Relaxed point defects in HfSe3 (P21/m)

Each is one defect in a periodic cell, named by the atoms that it adds and removes. Nearby atoms may have rearranged, and its site needn't be the most stable one. Unless it was free, the lattice is the bulk crystal's, which may come from another functional.

One interstitial Se atom (Hf12Se37, charge +2), loosely relaxed in r2SCAN+rVV10:
49
Lattice="4.1542 0 9.3744 10.8088 0 -0.012 0 11.1782 0" pbc="T T T"
Se 1.749 6.06 1.048
Se 1.775 10.656 1.114
Se 7.345 6.482 1.52
Se 7.335 10.27 1.514
Se 1.941 2.775 1.637
Se 4.964 2.8 1.595
Se 7.35 2.785 1.584
Se 10.354 2.81 1.602
Se 4.984 6.49 1.612
Se 4.969 10.273 1.619
Se 10.334 6.523 1.732
Se 10.332 10.271 1.731
Se 2.456 8.313 1.925
Hf 6.164 0.943 3.201
Hf 11.532 0.979 3.244
Hf 6.169 4.647 3.201
Hf 11.531 4.615 3.238
Hf 6.189 8.384 3.158
Hf 11.234 8.402 3.6
Se 3.425 0.905 4.183
Se 8.841 0.923 4.22
Se 3.42 4.689 4.178
Se 8.845 4.657 4.219
Se 8.735 8.377 4.223
Se 3.629 8.392 4.267
Se 6.13 2.796 5.166
Se 11.525 2.811 5.206
Se 6.148 6.514 5.167
Se 11.577 6.46 5.248
Se 6.142 10.258 5.165
Se 11.571 10.34 5.256
Hf 3.418 2.79 6.124
Hf 8.825 2.794 6.172
Hf 3.464 6.485 6.212
Hf 8.813 6.492 6.206
Hf 3.458 10.294 6.221
Hf 8.816 10.275 6.208
Se 4.645 0.987 7.749
Se 4.652 4.614 7.73
Se 7.637 0.946 7.795
Se 10.021 0.938 7.8
Se 13.069 0.956 7.812
Se 7.641 4.647 7.794
Se 10.026 4.644 7.795
Se 13.078 4.645 7.805
Se 4.639 8.399 7.794
Se 7.634 8.386 7.783
Se 10.019 8.378 7.782
Se 13.06 8.388 7.762

One interstitial Se atom (Hf12Se37, charge +4), loosely relaxed in r2SCAN+rVV10:
49
Lattice="4.1542 0 9.3744 10.8088 0 -0.012 0 11.1782 0" pbc="T T T"
Se 1.392 10.167 0.326
Se 5.068 10.841 0.867
Se 1.952 2.745 1.623
Se 7.344 2.768 1.582
Se 4.962 2.977 1.64
Se 1.961 6.526 1.642
Se 7.335 6.483 1.642
Se 10.372 2.794 1.656
Se 10.386 6.561 1.67
Se 4.965 6.688 1.682
Se 7.109 10.105 1.701
Se 10.281 10.256 1.711
Se 2.661 10.224 2.28
Hf 6.189 1.01 3.206
Hf 11.567 4.65 3.23
Hf 11.595 0.975 3.291
Hf 6.163 4.668 3.255
Hf 11.617 8.322 3.336
Hf 6.188 8.19 3.471
Se 3.531 0.941 4.24
Se 8.889 0.915 4.201
Se 3.427 4.64 4.239
Se 8.852 4.701 4.188
Se 8.868 8.373 4.207
Se 3.506 8.303 4.336
Se 6.153 2.802 5.204
Se 6.142 10.259 5.189
Se 11.534 2.776 5.264
Se 6.163 6.416 5.349
Se 11.547 6.49 5.254
Se 11.599 10.263 5.255
Hf 8.859 2.917 6.102
Hf 3.393 2.831 6.203
Hf 3.384 6.391 6.247
Hf 8.872 6.486 6.228
Hf 3.464 10.246 6.234
Hf 8.856 10.194 6.155
Se 7.688 0.993 7.62
Se 13.093 0.907 7.85
Se 4.656 1.003 7.785
Se 4.624 4.609 7.835
Se 10.063 4.606 7.806
Se 7.683 4.66 7.849
Se 4.677 8.292 7.784
Se 10.071 8.323 7.789
Se 7.688 8.411 7.807
Se 13.044 4.616 7.896
Se 13.117 8.393 7.892
Se 10.038 0.796 8.009

One interstitial Se atom (Hf12Se37, charge -2), relaxed in r2SCAN+rVV10:
49
Lattice="4.1542 0 9.3744 10.8088 0 -0.012 0 11.1782 0" pbc="T T T"
Se 5.407 11.144 0.221
Se 1.856 2.766 1.577
Se 7.219 2.793 1.585
Se 10.322 6.492 1.648
Se 10.279 2.789 1.696
Se 1.915 6.516 1.653
Se 4.941 6.485 1.711
Se 7.326 6.501 1.677
Se 1.864 10.207 1.662
Se 7.401 10.214 1.655
Se 10.239 10.237 1.676
Se 4.849 2.911 1.765
Se 4.456 9.999 2.196
Hf 6.032 0.829 3.148
Hf 11.494 0.887 3.231
Hf 11.54 4.646 3.249
Hf 11.501 8.392 3.24
Hf 6.139 4.648 3.333
Hf 6.158 8.389 3.293
Se 8.794 0.914 4.231
Se 3.38 0.944 4.288
Se 3.415 4.649 4.305
Se 8.825 4.618 4.27
Se 8.829 8.399 4.284
Se 3.37 8.325 4.36
Se 6.112 2.718 5.2
Se 11.551 2.811 5.165
Se 11.514 6.498 5.22
Se 6.13 10.247 5.25
Se 11.543 10.208 5.197
Se 6.113 6.515 5.266
Hf 8.799 2.725 6.249
Hf 8.806 6.494 6.201
Hf 3.431 2.74 6.267
Hf 3.389 6.491 6.276
Hf 3.435 10.276 6.274
Hf 8.862 10.308 6.265
Se 10.436 1.04 7.388
Se 4.7 0.913 7.815
Se 13.028 0.931 7.818
Se 7.618 4.622 7.843
Se 10.008 4.659 7.818
Se 10.066 8.319 7.755
Se 4.642 8.368 7.817
Se 7.556 0.87 7.863
Se 4.62 4.643 7.854
Se 13.025 4.62 7.867
Se 7.689 8.364 7.883
Se 13.064 8.385 7.918

One interstitial Se atom (Hf12Se37, charge -4), relaxed in r2SCAN+rVV10:
49
Lattice="4.1542 0 9.3744 10.8088 0 -0.012 0 11.1782 0" pbc="T T T"
Se 4.624 0.216 1.194
Se 4.559 9.039 1.252
Se 1.935 2.718 1.613
Se 7.39 2.805 1.576
Se 10.322 2.783 1.648
Se 10.323 6.441 1.616
Se 7.404 6.479 1.61
Se 4.977 2.947 1.712
Se 4.982 6.263 1.681
Se 1.953 6.525 1.651
Se 1.823 10.205 1.686
Se 10.148 10.214 1.693
Se 7.49 10.215 1.775
Hf 6.172 0.895 3.146
Hf 6.16 8.346 3.146
Hf 11.484 0.86 3.218
Hf 11.569 4.622 3.228
Hf 11.47 8.373 3.212
Hf 6.249 4.62 3.312
Se 8.862 0.934 4.243
Se 8.858 8.312 4.246
Se 3.404 0.893 4.271
Se 3.44 4.608 4.282
Se 8.885 4.61 4.262
Se 3.396 8.329 4.295
Se 6.082 10.208 5.103
Se 6.151 2.742 5.182
Se 11.562 2.765 5.177
Se 6.145 6.502 5.185
Se 11.551 6.48 5.179
Se 11.521 10.204 5.184
Hf 3.419 2.717 6.25
Hf 8.842 2.73 6.239
Hf 3.416 6.494 6.245
Hf 8.848 6.481 6.215
Hf 3.415 10.219 6.239
Hf 8.836 10.223 6.173
Se 7.492 0.86 7.627
Se 7.547 8.35 7.647
Se 10.128 0.903 7.719
Se 10.087 8.348 7.736
Se 4.707 0.888 7.776
Se 12.939 0.882 7.767
Se 4.682 4.613 7.794
Se 7.591 4.614 7.811
Se 10.085 4.626 7.796
Se 12.999 4.615 7.802
Se 12.962 8.348 7.79
Se 4.671 8.351 7.795

One interstitial Se atom (Hf12Se37, charge +1, atomic moments summing to 0.7 μB), relaxed in r2SCAN+rVV10:
49
Lattice="4.1542 0 9.3744 10.8088 0 -0.012 0 11.1782 0" pbc="T T T"
Se 1.718 5.912 1.033
Se 1.803 10.761 1.234
Se 2.413 8.23 1.431
Se 4.971 2.797 1.583
Se 7.357 2.79 1.619
Se 10.384 2.801 1.602
Se 4.961 6.504 1.642
Se 7.33 6.486 1.56
Se 4.938 10.255 1.649
Se 7.312 10.272 1.551
Se 1.962 2.794 1.743
Se 10.366 10.226 1.746
Se 10.359 6.526 1.774
Hf 6.151 0.942 3.22
Hf 6.157 4.649 3.218
Hf 6.164 8.385 3.201
Hf 11.525 0.973 3.292
Hf 11.526 4.621 3.291
Hf 11.541 8.425 3.448
Se 3.427 0.912 4.215
Se 8.837 0.94 4.221
Se 8.835 4.645 4.225
Se 3.417 4.692 4.198
Se 8.839 8.376 4.194
Se 3.475 8.41 4.284
Se 6.125 2.796 5.18
Se 11.518 2.814 5.244
Se 6.139 6.525 5.172
Se 11.564 6.505 5.245
Se 6.142 10.254 5.175
Se 11.562 10.32 5.261
Hf 3.405 2.793 6.14
Hf 8.824 2.793 6.187
Hf 3.438 6.516 6.207
Hf 8.83 6.51 6.166
Hf 3.451 10.277 6.23
Hf 8.834 10.263 6.166
Se 4.648 4.603 7.687
Se 7.604 8.392 7.657
Se 7.642 0.934 7.791
Se 10.023 0.933 7.798
Se 4.642 0.993 7.752
Se 13.069 0.959 7.833
Se 7.646 4.664 7.789
Se 10.029 4.654 7.79
Se 13.079 4.666 7.833
Se 9.985 8.38 7.819
Se 13.034 8.396 7.773
Se 4.611 8.394 7.851

One interstitial Se atom (Hf12Se37, charge +3, atomic moments summing to 0.7 μB), loosely relaxed in r2SCAN+rVV10:
49
Lattice="4.1542 0 9.3744 10.8088 0 -0.012 0 11.1782 0" pbc="T T T"
Se 1.399 9.913 0.329
Se 4.983 10.87 1.02
Se 7.349 2.745 1.588
Se 1.953 2.762 1.624
Se 4.972 2.992 1.627
Se 1.975 6.513 1.642
Se 10.376 2.823 1.663
Se 7.356 6.475 1.658
Se 10.401 6.574 1.658
Se 4.987 6.683 1.679
Se 7.074 10.083 1.694
Se 10.301 10.263 1.731
Se 2.619 10.342 2.278
Hf 6.171 1.01 3.227
Hf 11.575 4.666 3.242
Hf 11.598 1.014 3.301
Hf 6.184 4.653 3.258
Hf 11.631 8.343 3.311
Hf 6.195 8.184 3.48
Se 8.88 0.916 4.196
Se 3.447 4.631 4.236
Se 8.868 4.673 4.207
Se 8.868 8.366 4.226
Se 3.52 0.981 4.281
Se 3.508 8.301 4.317
Se 6.173 2.811 5.216
Se 11.548 6.508 5.234
Se 6.136 10.259 5.186
Se 11.604 10.262 5.233
Se 11.552 2.805 5.258
Se 6.176 6.396 5.328
Hf 3.421 2.834 6.239
Hf 8.87 2.863 6.15
Hf 3.373 6.406 6.217
Hf 8.874 6.47 6.221
Hf 3.452 10.245 6.222
Hf 8.844 10.21 6.157
Se 4.664 8.231 7.65
Se 7.651 0.969 7.653
Se 13.075 0.923 7.837
Se 4.644 0.982 7.79
Se 4.632 4.626 7.837
Se 10.08 4.632 7.807
Se 7.679 8.393 7.798
Se 10.066 8.351 7.779
Se 10.027 0.863 7.89
Se 13.05 4.637 7.907
Se 7.698 4.65 7.865
Se 13.109 8.402 7.881

One interstitial Se atom (Hf12Se37, charge -1, atomic moments summing to 0.7 μB), loosely relaxed in r2SCAN+rVV10:
49
Lattice="4.1542 0 9.3744 10.8088 0 -0.012 0 11.1782 0" pbc="T T T"
Se 5.584 11.048 0.525
Se 1.864 2.781 1.583
Se 7.224 2.766 1.581
Se 1.914 6.521 1.634
Se 10.328 6.526 1.634
Se 1.855 10.227 1.616
Se 10.285 10.288 1.624
Se 10.288 2.82 1.681
Se 4.854 2.896 1.74
Se 4.937 6.475 1.72
Se 7.313 6.453 1.663
Se 7.452 10.094 1.73
Se 4.446 9.893 2.271
Hf 6.042 0.816 3.16
Hf 11.503 0.919 3.224
Hf 11.536 4.667 3.243
Hf 11.507 8.403 3.221
Hf 6.13 4.623 3.321
Hf 6.177 8.306 3.349
Se 8.781 0.933 4.202
Se 8.825 4.659 4.243
Se 3.38 0.953 4.284
Se 3.41 4.656 4.295
Se 8.836 8.391 4.251
Se 3.353 8.338 4.351
Se 6.108 2.723 5.196
Se 11.535 2.822 5.166
Se 11.513 6.521 5.213
Se 11.527 10.233 5.181
Se 6.114 6.472 5.289
Se 6.123 10.228 5.262
Hf 8.796 2.783 6.182
Hf 8.813 6.511 6.209
Hf 8.825 10.301 6.199
Hf 3.419 2.76 6.256
Hf 3.387 6.486 6.277
Hf 3.42 10.276 6.271
Se 10.289 1.031 7.434
Se 10.052 8.388 7.749
Se 4.697 0.922 7.796
Se 7.625 0.908 7.833
Se 12.998 0.938 7.826
Se 7.627 4.631 7.831
Se 10.013 4.667 7.803
Se 4.628 8.37 7.814
Se 4.611 4.638 7.856
Se 13.023 4.631 7.868
Se 7.674 8.381 7.862
Se 13.051 8.385 7.903

One interstitial Se atom (Hf12Se37, charge -3, atomic moments summing to 0.7 μB), loosely relaxed in r2SCAN+rVV10:
49
Lattice="4.1542 0 9.3744 10.8088 0 -0.012 0 11.1782 0" pbc="T T T"
Se 4.616 0.22 1.188
Se 4.556 9.038 1.244
Se 1.928 2.721 1.614
Se 7.371 2.8 1.579
Se 10.337 2.784 1.644
Se 10.335 6.438 1.633
Se 1.944 6.53 1.647
Se 7.382 6.462 1.607
Se 4.981 2.949 1.708
Se 4.977 6.277 1.702
Se 1.827 10.206 1.684
Se 10.157 10.207 1.691
Se 7.472 10.207 1.773
Hf 6.158 0.895 3.15
Hf 11.486 0.859 3.222
Hf 11.572 4.619 3.238
Hf 6.159 8.347 3.153
Hf 11.478 8.377 3.219
Hf 6.239 4.618 3.326
Se 8.857 0.931 4.218
Se 8.86 8.313 4.233
Se 3.407 0.89 4.259
Se 3.445 4.608 4.279
Se 8.886 4.609 4.256
Se 3.399 8.339 4.291
Se 6.084 10.209 5.113
Se 6.146 2.737 5.192
Se 11.56 2.759 5.184
Se 6.144 6.504 5.2
Se 11.554 6.481 5.193
Se 11.525 10.207 5.195
Hf 8.836 10.233 6.149
Hf 3.426 2.704 6.23
Hf 8.849 2.717 6.211
Hf 3.422 6.499 6.219
Hf 8.848 6.487 6.188
Hf 3.419 10.23 6.228
Se 7.512 0.865 7.62
Se 7.565 8.35 7.636
Se 10.108 0.9 7.712
Se 4.69 0.887 7.79
Se 12.962 0.886 7.78
Se 4.655 4.618 7.801
Se 7.64 4.607 7.817
Se 10.055 4.625 7.798
Se 13.049 4.605 7.813
Se 4.642 8.356 7.819
Se 10.039 8.358 7.751
Se 12.999 8.351 7.801

Hf in place of one Se atom (Hf13Se35, charge +2), loosely relaxed in r2SCAN+rVV10:
48
Lattice="4.1542 0 9.3744 10.8088 0 -0.012 0 11.1782 0" pbc="T T T"
Se 4.958 2.777 1.506
Se 10.386 2.818 1.51
Se 10.38 10.249 1.516
Se 4.954 10.274 1.511
Se 1.963 2.772 1.626
Se 7.417 2.78 1.59
Se 1.908 6.508 1.555
Se 7.237 6.508 1.594
Se 10.337 6.529 1.589
Se 1.957 10.245 1.619
Se 7.413 10.231 1.579
Se 4.857 6.523 1.683
Hf 11.531 0.933 3.17
Hf 11.549 4.663 3.178
Hf 11.548 8.378 3.175
Hf 6.139 0.931 3.293
Hf 6.085 4.7 3.285
Hf 6.082 8.336 3.287
Se 8.827 0.933 4.123
Se 8.796 4.731 4.115
Se 8.792 8.317 4.117
Se 3.377 0.927 4.239
Se 3.417 8.43 4.249
Se 3.417 4.602 4.251
Se 11.474 2.789 5.147
Se 11.514 6.523 5.149
Se 11.473 10.252 5.145
Se 6.13 2.768 5.189
Se 6.113 6.519 5.214
Se 6.123 10.271 5.19
Hf 8.82 2.89 6.002
Hf 8.818 10.16 6.002
Hf 3.383 6.516 6.173
Hf 8.835 6.523 6.152
Hf 3.337 2.722 6.292
Hf 3.343 10.309 6.292
Se 4.719 0.925 7.633
Se 12.485 0.933 7.742
Se 7.645 4.636 7.746
Se 10.03 4.596 7.719
Se 7.645 8.41 7.745
Se 10.028 8.464 7.727
Se 8.44 0.936 7.785
Se 4.596 4.646 7.76
Se 13.026 4.676 7.831
Se 4.595 8.383 7.765
Se 13.026 8.365 7.83
Hf 10.57 0.922 9.313

Hf in place of one Se atom (Hf13Se35, charge +4), loosely relaxed in r2SCAN+rVV10:
48
Lattice="4.1542 0 9.3744 10.8088 0 -0.012 0 11.1782 0" pbc="T T T"
Se 7.458 2.693 1.411
Se 1.961 2.752 1.543
Se 1.937 6.478 1.526
Se 1.971 10.199 1.547
Se 4.993 6.487 1.605
Se 7.38 6.469 1.553
Se 10.365 6.484 1.605
Se 4.997 10.191 1.6
Se 7.391 10.159 1.557
Se 10.395 10.222 1.586
Se 5.049 2.76 1.694
Se 10.391 2.769 1.702
Hf 6.219 0.801 3.188
Hf 11.623 0.86 3.169
Hf 6.215 4.703 3.222
Hf 11.589 4.667 3.178
Hf 6.204 8.339 3.196
Hf 11.587 8.348 3.17
Se 3.456 4.723 4.142
Se 3.478 8.306 4.116
Se 3.518 0.899 4.152
Se 8.912 0.885 4.19
Se 8.889 4.62 4.188
Se 8.879 8.334 4.16
Se 6.216 2.712 5.161
Se 6.179 6.494 5.193
Se 11.595 6.483 5.173
Se 6.153 10.218 5.205
Se 11.595 10.216 5.17
Se 11.622 2.719 5.271
Hf 3.627 2.871 5.927
Hf 3.439 10.099 6.003
Hf 8.863 2.762 6.098
Hf 8.874 6.52 6.13
Hf 3.495 6.567 6.147
Hf 8.845 10.137 6.11
Se 7.656 0.959 7.705
Se 4.743 4.541 7.689
Se 4.666 8.447 7.745
Se 13.089 8.424 7.744
Se 13.839 1.01 7.837
Se 7.726 4.595 7.796
Se 10.119 4.658 7.831
Se 10.066 8.308 7.759
Se 7.682 8.355 7.781
Se 9.979 0.654 7.94
Se 13.184 4.789 7.929
Hf 11.804 2.501 8.027

Hf in place of one Se atom (Hf13Se35, charge +6), relaxed in r2SCAN+rVV10:
48
Lattice="4.1542 0 9.3744 10.8088 0 -0.012 0 11.1782 0" pbc="T T T"
Se 1.901 10.314 1.244
Se 5.001 10.422 1.261
Se 7.234 2.87 1.393
Se 1.811 2.811 1.504
Se 1.87 6.485 1.518
Se 4.981 6.516 1.529
Se 10.207 2.968 1.579
Se 7.365 6.457 1.581
Se 10.289 6.519 1.606
Se 4.842 2.823 1.738
Se 7.334 10.157 1.696
Se 10.353 10.232 1.655
Hf 6.402 1.103 3.129
Hf 11.267 1.136 3.09
Hf 11.521 8.282 3.134
Hf 6.136 4.678 3.223
Hf 11.526 4.69 3.212
Hf 6.176 8.246 3.166
Hf 3.454 10.316 3.378
Se 3.429 7.978 4.024
Se 8.831 0.96 4.225
Se 3.427 4.588 4.221
Se 8.829 4.685 4.214
Se 8.834 8.47 4.241
Se 12.096 10.473 4.914
Se 5.55 10.442 4.955
Se 11.617 2.793 5.143
Se 6.082 2.794 5.171
Se 6.132 6.555 5.208
Se 11.554 6.578 5.187
Hf 8.825 2.868 6.191
Hf 8.84 6.528 6.183
Hf 8.802 10.265 6.235
Hf 3.408 2.89 6.278
Hf 3.416 6.419 6.252
Hf 3.319 10.188 6.688
Se 10.103 0.954 7.638
Se 10.115 8.445 7.67
Se 4.66 0.989 7.763
Se 7.694 0.963 7.829
Se 4.645 4.632 7.823
Se 7.671 4.695 7.842
Se 10.059 4.69 7.751
Se 4.697 8.251 7.774
Se 13.039 4.645 7.873
Se 7.708 8.433 7.862
Se 13.045 1.014 8.027
Se 13.071 8.242 8.057

Hf in place of one Se atom (Hf13Se35, charge -2), loosely relaxed in r2SCAN+rVV10:
48
Lattice="4.1542 0 9.3744 10.8088 0 -0.012 0 11.1782 0" pbc="T T T"
Hf 6.384 0.926 0.18
Se 7.267 6.518 1.497
Se 4.761 2.656 1.63
Se 2.005 2.798 1.591
Se 10.324 2.804 1.57
Se 1.938 6.526 1.551
Se 4.875 6.508 1.599
Se 10.36 6.522 1.57
Se 10.334 10.237 1.567
Se 2.023 10.264 1.595
Se 4.752 10.352 1.644
Se 7.617 2.718 1.707
Se 7.608 10.318 1.696
Hf 11.544 0.936 3.081
Hf 6.109 4.568 3.105
Hf 11.561 4.604 3.138
Hf 11.572 8.447 3.129
Hf 6.115 8.465 3.112
Hf 6.144 0.928 3.29
Se 8.813 4.722 4.105
Se 8.808 8.321 4.112
Se 8.845 0.928 4.19
Se 3.351 0.931 4.311
Se 3.412 4.58 4.257
Se 3.414 8.453 4.257
Se 6.111 6.513 5.067
Se 11.512 6.529 5.106
Se 11.471 10.271 5.15
Se 6.136 2.793 5.188
Se 11.474 2.78 5.15
Se 6.129 10.243 5.191
Hf 8.809 2.893 6.006
Hf 8.796 10.156 6.012
Hf 3.395 6.517 6.125
Hf 8.805 6.518 6.111
Hf 3.318 2.695 6.337
Hf 3.309 10.337 6.335
Se 4.745 0.925 7.642
Se 7.608 4.636 7.718
Se 10.013 4.627 7.719
Se 7.605 8.376 7.724
Se 10.011 8.441 7.715
Se 8.507 0.936 7.768
Se 12.48 0.936 7.821
Se 4.586 4.67 7.776
Se 12.997 4.69 7.806
Se 12.996 8.329 7.811
Se 4.589 8.385 7.766

Hf in place of one Se atom (Hf13Se35, charge -4, atomic moments summing to 1.4 μB), loosely relaxed in r2SCAN+rVV10:
48
Lattice="4.1542 0 9.3744 10.8088 0 -0.012 0 11.1782 0" pbc="T T T"
Hf 6.368 0.926 0.193
Se 7.28 6.514 1.498
Se 10.376 6.523 1.538
Se 4.758 2.658 1.643
Se 2.005 2.795 1.593
Se 10.325 2.802 1.58
Se 1.949 6.528 1.567
Se 4.893 6.514 1.552
Se 10.331 10.236 1.576
Se 2.015 10.259 1.599
Se 7.622 2.707 1.719
Se 7.612 10.32 1.702
Se 4.751 10.367 1.657
Hf 11.543 0.933 3.093
Hf 6.113 4.573 3.104
Hf 11.563 4.609 3.144
Hf 11.566 8.441 3.139
Hf 6.117 8.461 3.113
Hf 6.155 0.93 3.299
Se 8.815 4.739 4.113
Se 8.812 8.306 4.116
Se 8.845 0.928 4.238
Se 3.351 0.931 4.334
Se 3.406 4.588 4.266
Se 3.407 8.443 4.266
Se 6.104 6.515 5.039
Se 11.477 2.777 5.138
Se 11.51 6.527 5.086
Se 11.475 10.271 5.142
Se 6.141 2.801 5.173
Se 6.134 10.237 5.174
Hf 8.812 2.952 6.054
Hf 8.805 10.093 6.057
Hf 3.385 6.516 6.197
Hf 8.804 6.519 6.198
Hf 3.312 2.726 6.367
Hf 3.309 10.307 6.365
Se 4.744 0.927 7.653
Se 10.132 4.63 7.671
Se 4.666 4.663 7.716
Se 7.497 4.653 7.667
Se 4.665 8.377 7.714
Se 7.497 8.38 7.669
Se 10.123 8.421 7.677
Se 8.514 0.933 7.767
Se 12.456 0.937 7.832
Se 12.901 4.682 7.763
Se 12.899 8.354 7.763

Hf in place of one Se atom (Hf13Se35, charge +3, atomic moments summing to 0.7 μB), loosely relaxed in r2SCAN+rVV10:
48
Lattice="4.1542 0 9.3744 10.8088 0 -0.012 0 11.1782 0" pbc="T T T"
Se 7.438 2.701 1.406
Se 1.954 2.75 1.545
Se 1.937 6.475 1.529
Se 4.994 6.489 1.609
Se 7.379 6.477 1.555
Se 10.366 6.481 1.607
Se 1.969 10.196 1.561
Se 4.993 10.198 1.595
Se 7.388 10.168 1.555
Se 10.392 10.214 1.598
Se 5.035 2.761 1.693
Se 10.385 2.766 1.701
Hf 6.213 0.811 3.189
Hf 11.618 0.862 3.18
Hf 6.217 4.69 3.219
Hf 11.589 4.661 3.184
Hf 6.201 8.348 3.194
Hf 11.587 8.34 3.183
Se 3.457 4.712 4.147
Se 3.477 8.309 4.127
Se 3.516 0.914 4.167
Se 8.91 0.884 4.2
Se 8.894 4.608 4.193
Se 8.877 8.326 4.174
Se 6.226 2.715 5.141
Se 11.623 2.724 5.247
Se 6.185 6.505 5.17
Se 11.597 6.476 5.176
Se 6.149 10.224 5.204
Se 11.594 10.21 5.171
Hf 3.645 2.891 5.992
Hf 3.436 10.122 6.026
Hf 8.847 2.756 6.14
Hf 8.872 6.488 6.146
Hf 8.841 10.142 6.121
Hf 3.507 6.553 6.154
Se 4.841 4.61 7.649
Se 7.646 0.94 7.726
Se 13.85 1.002 7.806
Se 7.669 4.589 7.767
Se 10.13 4.652 7.834
Se 7.681 8.339 7.782
Se 10.064 8.306 7.752
Se 13.094 8.392 7.752
Se 4.668 8.465 7.751
Se 10.007 0.661 7.899
Se 13.191 4.724 7.874
Hf 11.765 2.565 7.985

Hf in place of one Se atom (Hf13Se35, charge +1, atomic moments summing to 0.7 μB), loosely relaxed in r2SCAN+rVV10:
48
Lattice="4.1542 0 9.3744 10.8088 0 -0.012 0 11.1782 0" pbc="T T T"
Hf 6.409 0.913 0.024
Se 10.337 2.805 1.54
Se 10.341 10.243 1.534
Se 4.879 2.746 1.557
Se 1.969 2.776 1.599
Se 7.49 2.77 1.621
Se 1.915 6.516 1.559
Se 7.249 6.508 1.559
Se 10.344 6.525 1.588
Se 7.513 10.248 1.618
Se 1.98 10.255 1.606
Se 4.881 10.304 1.554
Se 4.868 6.525 1.652
Hf 11.53 0.93 3.145
Hf 11.551 4.644 3.166
Hf 6.095 4.664 3.228
Hf 6.099 8.379 3.225
Hf 11.552 8.402 3.163
Hf 6.146 0.928 3.288
Se 8.835 0.931 4.144
Se 8.8 4.729 4.117
Se 8.798 8.317 4.121
Se 3.417 4.597 4.244
Se 3.419 8.436 4.245
Se 3.369 0.928 4.254
Se 11.474 2.783 5.148
Se 11.515 6.524 5.132
Se 6.13 2.775 5.185
Se 6.113 6.522 5.165
Se 6.128 10.263 5.189
Se 11.474 10.259 5.15
Hf 8.816 2.885 6.008
Hf 8.816 10.163 6.012
Hf 8.825 6.523 6.142
Hf 3.389 6.517 6.152
Hf 3.328 2.716 6.299
Hf 3.335 10.316 6.3
Se 4.718 0.929 7.632
Se 7.638 4.64 7.742
Se 10.023 4.599 7.717
Se 7.64 8.405 7.744
Se 10.025 8.456 7.725
Se 8.461 0.935 7.794
Se 12.476 0.928 7.774
Se 4.593 4.649 7.756
Se 13.023 4.684 7.826
Se 4.595 8.382 7.76
Se 13.024 8.356 7.822

Hf in place of one Se atom (Hf13Se35, charge +5, atomic moments summing to 0.7 μB), relaxed in r2SCAN+rVV10:
48
Lattice="4.1542 0 9.3744 10.8088 0 -0.012 0 11.1782 0" pbc="T T T"
Se 1.932 10.3 1.323
Se 4.979 10.309 1.331
Se 7.226 2.869 1.403
Se 1.819 2.795 1.52
Se 1.875 6.511 1.541
Se 4.964 6.51 1.547
Se 10.22 2.946 1.582
Se 7.352 6.48 1.567
Se 10.294 6.53 1.616
Se 7.366 10.197 1.647
Se 10.343 10.235 1.622
Se 4.838 2.777 1.747
Hf 6.416 1.058 3.133
Hf 11.27 1.089 3.101
Hf 6.13 4.68 3.213
Hf 11.525 4.688 3.208
Hf 6.181 8.292 3.151
Hf 11.517 8.32 3.151
Hf 3.443 10.428 3.454
Se 3.437 8.058 4.076
Se 8.838 0.96 4.219
Se 3.424 4.604 4.216
Se 8.829 4.678 4.212
Se 8.83 8.46 4.228
Se 5.69 10.396 4.996
Se 12.002 10.44 4.969
Se 11.623 2.787 5.138
Se 6.078 2.79 5.157
Se 6.127 6.557 5.188
Se 11.547 6.575 5.181
Hf 8.823 2.855 6.193
Hf 8.829 6.535 6.172
Hf 8.781 10.267 6.213
Hf 3.415 2.9 6.281
Hf 3.418 6.437 6.254
Hf 3.401 10.181 6.572
Se 10.084 0.938 7.655
Se 10.052 4.69 7.746
Se 10.079 8.449 7.682
Se 4.664 0.994 7.753
Se 7.68 0.958 7.827
Se 4.648 4.646 7.829
Se 7.664 4.691 7.829
Se 4.677 8.254 7.821
Se 7.673 8.433 7.831
Se 13.059 0.99 7.939
Se 13.045 4.648 7.877
Se 13.057 8.265 7.964

Hf in place of one Se atom (Hf13Se35, charge -1, atomic moments summing to 0.7 μB), loosely relaxed in r2SCAN+rVV10:
48
Lattice="4.1542 0 9.3744 10.8088 0 -0.012 0 11.1782 0" pbc="T T T"
Hf 6.4 0.931 0.132
Se 7.26 6.512 1.513
Se 4.775 2.681 1.628
Se 2.005 2.786 1.584
Se 10.321 2.792 1.572
Se 1.93 6.527 1.553
Se 4.872 6.513 1.612
Se 10.356 6.522 1.573
Se 10.328 10.245 1.561
Se 2.016 10.268 1.594
Se 4.787 10.346 1.623
Se 7.583 2.733 1.674
Se 7.578 10.29 1.662
Hf 11.544 0.937 3.104
Hf 6.102 4.598 3.142
Hf 11.561 4.613 3.14
Hf 11.565 8.433 3.141
Hf 6.109 8.426 3.154
Hf 6.145 0.934 3.29
Se 8.809 4.726 4.105
Se 8.805 8.318 4.109
Se 8.839 0.928 4.183
Se 3.354 0.93 4.297
Se 3.414 4.584 4.254
Se 3.416 8.449 4.256
Se 11.475 2.783 5.148
Se 6.11 6.513 5.102
Se 11.513 6.526 5.109
Se 6.131 2.789 5.189
Se 6.13 10.247 5.186
Se 11.472 10.267 5.153
Hf 8.809 2.897 6.003
Hf 8.804 10.15 6.01
Hf 3.391 6.515 6.132
Hf 8.811 6.521 6.116
Hf 3.321 2.698 6.324
Hf 3.316 10.339 6.325
Se 4.739 0.928 7.646
Se 7.619 4.64 7.728
Se 10.013 4.622 7.718
Se 7.619 8.382 7.735
Se 10.013 8.443 7.721
Se 8.505 0.936 7.766
Se 12.488 0.937 7.811
Se 4.584 4.662 7.77
Se 13.006 4.683 7.812
Se 13.007 8.339 7.811
Se 4.588 8.389 7.758
